Relaxed structures from a DFT study of the 180° domain wall on (10-10) in wurtzite Ga0.750In0.250N

They can include metastable forms and reference structures, such as a clean host or a free molecule. Learned potentials proposed many of the starting structures, and made any amorphous part.

The alloy with the wall at one place (81 Ga, 27 In and 108 N atoms), relaxed in r2SCAN+rVV10:
216
Lattice="10.6062 0 0 0 9.7991 0 -0.0314 1.6123 25.5383" pbc="T T T"
N 2.923 2.529 0.911
N 8.267 2.52 0.939
N 2.915 8.725 0.908
N 8.123 8.728 0.88
Ga 4.897 2.403 0.972
Ga 10.235 2.431 1.02
Ga 4.957 5.646 1.038
Ga 4.92 8.835 0.958
In 10.29 8.813 1.016
N 2.988 5.637 1.125
Ga 10.295 5.614 1.058
N 8.308 5.655 1.123
N 5.444 0.729 1.748
In 2.268 0.736 1.814
In 7.583 0.722 1.829
N 0.321 4.006 1.917
Ga 2.276 4.045 1.897
N 5.617 3.997 1.895
Ga 7.589 4.053 1.891
Ga 7.565 7.231 1.941
N 5.592 7.252 1.93
N 0.137 0.839 1.971
Ga 2.329 7.213 1.98
N 0.385 7.118 2.054
N 2.972 4.111 3.71
N 8.277 4.125 3.717
N 2.833 0.589 3.833
In 4.937 0.687 3.808
Ga 10.205 0.707 3.832
Ga 10.228 4.044 3.762
Ga 4.92 4.069 3.765
Ga 4.942 7.21 3.791
N 8.281 7.239 3.801
N 8.264 0.599 3.865
Ga 10.241 7.209 3.855
N 2.959 7.264 3.85
N 0.147 2.39 4.632
Ga 2.299 5.627 4.715
N 5.621 5.625 4.729
Ga 7.597 5.648 4.716
N 5.73 8.727 4.654
Ga 2.205 8.849 4.744
In 2.292 2.393 4.762
In 7.577 2.408 4.753
N 5.427 2.512 4.794
N 0.31 5.606 4.779
Ga 7.654 8.807 4.763
N 0.233 8.86 4.76
N 3.023 5.487 6.532
Ga 4.983 5.569 6.605
N 8.232 5.585 6.586
Ga 10.207 5.623 6.624
In 4.975 8.84 6.619
Ga 10.184 8.853 6.637
N 2.853 8.991 6.559
Ga 4.923 2.424 6.676
In 10.265 2.389 6.701
N 8.206 8.866 6.665
N 2.947 2.336 6.798
N 8.162 2.399 6.77
N 5.682 0.837 7.484
In 2.251 7.214 7.538
N 0.3 0.573 7.611
Ga 2.242 0.698 7.597
Ga 7.614 0.745 7.569
Ga 2.336 3.996 7.593
N 5.602 4.01 7.595
Ga 7.559 4.019 7.599
N 0.118 7.237 7.577
Ga 7.616 7.185 7.563
N 0.375 4.16 7.652
N 5.646 7.097 7.651
Ga 10.278 0.702 9.445
N 8.313 0.844 9.388
N 3.033 3.908 9.396
N 8.249 3.998 9.428
Ga 10.219 4.036 9.446
N 8.261 7.109 9.399
N 2.769 0.692 9.475
In 4.896 0.731 9.454
Ga 4.98 4.013 9.454
Ga 4.971 7.2 9.49
Ga 10.199 7.22 9.464
N 3.026 7.346 9.499
N 0.328 2.383 10.233
Ga 2.284 2.372 10.324
Ga 7.6 2.398 10.342
N 5.656 2.462 10.404
N 0.178 5.625 10.432
N 5.596 5.608 10.423
Ga 7.592 5.562 10.376
N 0.241 8.853 10.421
Ga 2.24 8.868 10.403
In 7.652 8.892 10.387
In 2.308 5.599 10.461
N 5.538 8.775 10.453
N 8.104 2.346 12.222
Ga 4.978 2.398 12.216
N 2.988 2.488 12.159
N 8.302 5.489 12.193
N 2.949 8.773 12.21
In 10.228 2.358 12.258
Ga 4.944 5.624 12.285
Ga 10.248 5.628 12.31
Ga 4.9 8.855 12.272
Ga 10.273 8.861 12.331
N 8.335 9.005 12.389
N 2.996 5.614 12.48
N 5.662 3.998 13.06
Ga 2.281 3.982 13.225
Ga 7.598 3.96 13.157
N 0.3 7.237 13.242
In 7.597 7.204 13.225
Ga 2.283 7.26 13.234
N 5.474 7.264 13.206
In 2.364 10.538 13.227
N 5.53 10.526 13.196
Ga 7.546 10.574 13.208
N 0.33 4.089 13.293
N 0.256 10.42 13.289
N 8.24 3.965 15.041
N 8.3 10.667 15.022
N 2.874 3.809 15.056
In 4.986 3.924 15.056
Ga 10.23 3.981 15.135
Ga 10.31 7.232 15.147
Ga 4.9 7.322 15.065
N 2.952 7.398 15.064
Ga 4.927 10.502 15.12
Ga 10.246 10.52 15.12
N 8.391 7.122 15.187
N 2.989 10.531 15.267
N 5.648 5.748 15.871
N 0.263 2.337 16.014
Ga 7.617 2.38 15.998
N 0.206 5.59 16.046
In 2.373 5.608 16.024
Ga 7.648 5.562 15.99
N 0.287 8.9 16.022
N 5.46 8.896 15.999
In 7.636 8.908 15.984
N 5.651 2.204 16.065
Ga 2.259 2.311 16.061
Ga 2.314 8.921 16.059
N 7.601 2.443 17.945
N 7.677 5.467 17.921
Ga 0.337 2.339 17.987
N 2.32 2.347 18.023
Ga 5.63 2.282 18.018
Ga 0.328 5.578 17.981
In 5.516 5.584 17.984
Ga 0.391 8.904 17.99
N 2.357 8.899 18.03
Ga 5.504 8.943 17.97
N 7.447 8.902 18.07
N 2.34 5.579 18.176
N 10.233 3.958 18.786
N 10.412 7.251 18.782
N 4.855 7.379 18.839
Ga 8.28 3.951 18.884
In 8.298 7.203 18.902
Ga 2.939 7.275 18.943
Ga 2.967 10.536 18.926
N 10.427 10.512 18.941
N 4.928 3.806 18.969
Ga 2.989 3.91 18.96
N 4.939 10.525 18.964
In 8.298 10.56 18.98
In 0.316 3.929 20.813
N 2.436 3.917 20.819
Ga 5.634 3.89 20.803
N 7.638 3.945 20.786
In 5.596 7.303 20.829
N 2.325 10.544 20.802
In 0.348 7.266 20.851
N 2.491 7.26 20.855
Ga 0.354 10.526 20.853
Ga 5.585 10.545 20.858
N 7.736 7.241 20.974
N 7.533 10.541 20.964
N 4.923 5.47 21.647
Ga 2.997 5.551 21.698
Ga 2.977 8.948 21.733
N 10.195 2.229 21.825
Ga 3.014 2.325 21.773
N 4.98 2.337 21.8
Ga 8.235 2.34 21.812
Ga 8.279 5.55 21.763
Ga 8.264 8.938 21.785
N 10.215 9.001 21.797
N 10.206 5.591 21.9
N 4.907 9.026 21.852
N 2.285 5.482 23.524
N 2.237 9.02 23.521
Ga 0.318 2.322 23.646
N 2.286 2.325 23.629
N 7.708 5.472 23.59
Ga 0.303 8.931 23.622
N 7.547 8.996 23.571
Ga 5.624 2.316 23.675
N 7.593 2.367 23.681
Ga 0.325 5.565 23.697
In 5.598 5.572 23.661
Ga 5.605 8.96 23.673
N 10.222 10.519 24.444
Ga 2.932 3.942 24.496
Ga 8.326 3.947 24.537
In 2.832 7.272 24.546
In 8.248 7.269 24.543
Ga 2.962 10.512 24.491
N 4.945 10.53 24.549
Ga 8.236 10.522 24.492
N 4.895 3.835 24.584
N 10.321 3.935 24.582
N 10.487 7.264 24.614
N 5.059 7.375 24.632
